Relaxed point defects in Ag2ZnC2O6 (R-3)

Each is one defect in a periodic cell, named by the atoms that it adds and removes. Nearby atoms may have rearranged, and its site needn't be the most stable one. Unless it was free, the lattice is the bulk crystal's, which may come from another functional.

O in place of one C atom (Ag12C11O37Zn6, charge +4), loosely relaxed in r2SCAN:
66
Lattice="-2.4764 -7.1489 5.7401 -7.4293 1.4298 5.7401 -7.4293 -1.4298 -5.7401" pbc="T T T"
Ag -7.458 -1.303 -2.437
O -5.333 -1.542 -1.472
O -10.678 -3.944 -1.39
O -8.564 -3.18 -1.436
C -9.835 -2.95 -1.358
C -4.921 -2.765 -1.381
O -10.279 -1.74 -1.276
O -5.745 -3.746 -1.244
Zn -7.357 -4.359 -0.112
Zn -12.235 -4.242 -0.011
O -7.029 -1.631 0.473
C -2.405 -1.512 1.096
O -3.667 -1.296 1.081
O -11.674 -0.401 1.088
C -12.372 -1.458 1.19
O -1.567 -0.518 1.233
O -9.139 -4.649 1.261
O -4.086 -4.455 1.273
O -7.427 -2.682 1.264
O -11.752 -2.627 1.27
O -13.649 -1.405 1.253
O -6.324 -0.704 1.257
O -9.531 -6.834 1.434
C -9.984 -5.64 1.362
O -11.251 -5.393 1.423
C -4.939 -5.409 1.359
O -6.217 -5.154 1.448
Ag -9.528 -2.591 1.583
O -9.147 -0.567 1.67
Ag -7.362 -7.081 2.212
Ag -12.368 -7.279 2.294
Ag -14.886 -3.014 2.392
Ag -5.087 -2.681 2.471
Ag -2.392 -4.352 3.204
Ag -12.377 -4.207 3.36
Ag -4.989 0.007 3.442
Ag -9.963 0.271 3.387
Ag -7.306 -4.306 3.502
O -11.089 -1.581 4.235
O -5.702 -6.671 4.549
O -13.575 -5.927 4.5
O -8.23 -2.492 4.464
O -6.125 -1.731 4.546
C -7.414 -1.495 4.523
O -7.836 -0.287 4.479
O -15.656 -6.756 4.618
O -10.732 -6.687 4.621
O -8.642 -5.888 4.579
O -3.594 -5.913 4.611
C -14.857 -5.751 4.622
C -9.915 -5.673 4.622
O -10.394 -4.479 4.626
C -4.843 -5.681 4.679
O -15.339 -4.554 4.664
O -5.345 -4.509 4.787
Zn -9.997 -2.728 5.522
Zn -12.486 -7.15 5.636
Zn -7.322 -7.151 5.648
Zn -7.386 1.331 5.717
O -9.355 -1.278 6.77
O -7.107 -5.765 7.182
O -12.02 -5.215 7.156
O -6.886 -3.554 7.245
C -7.623 -4.58 7.265
Ag -10.137 -6.246 7.411
O -8.928 -4.486 7.408
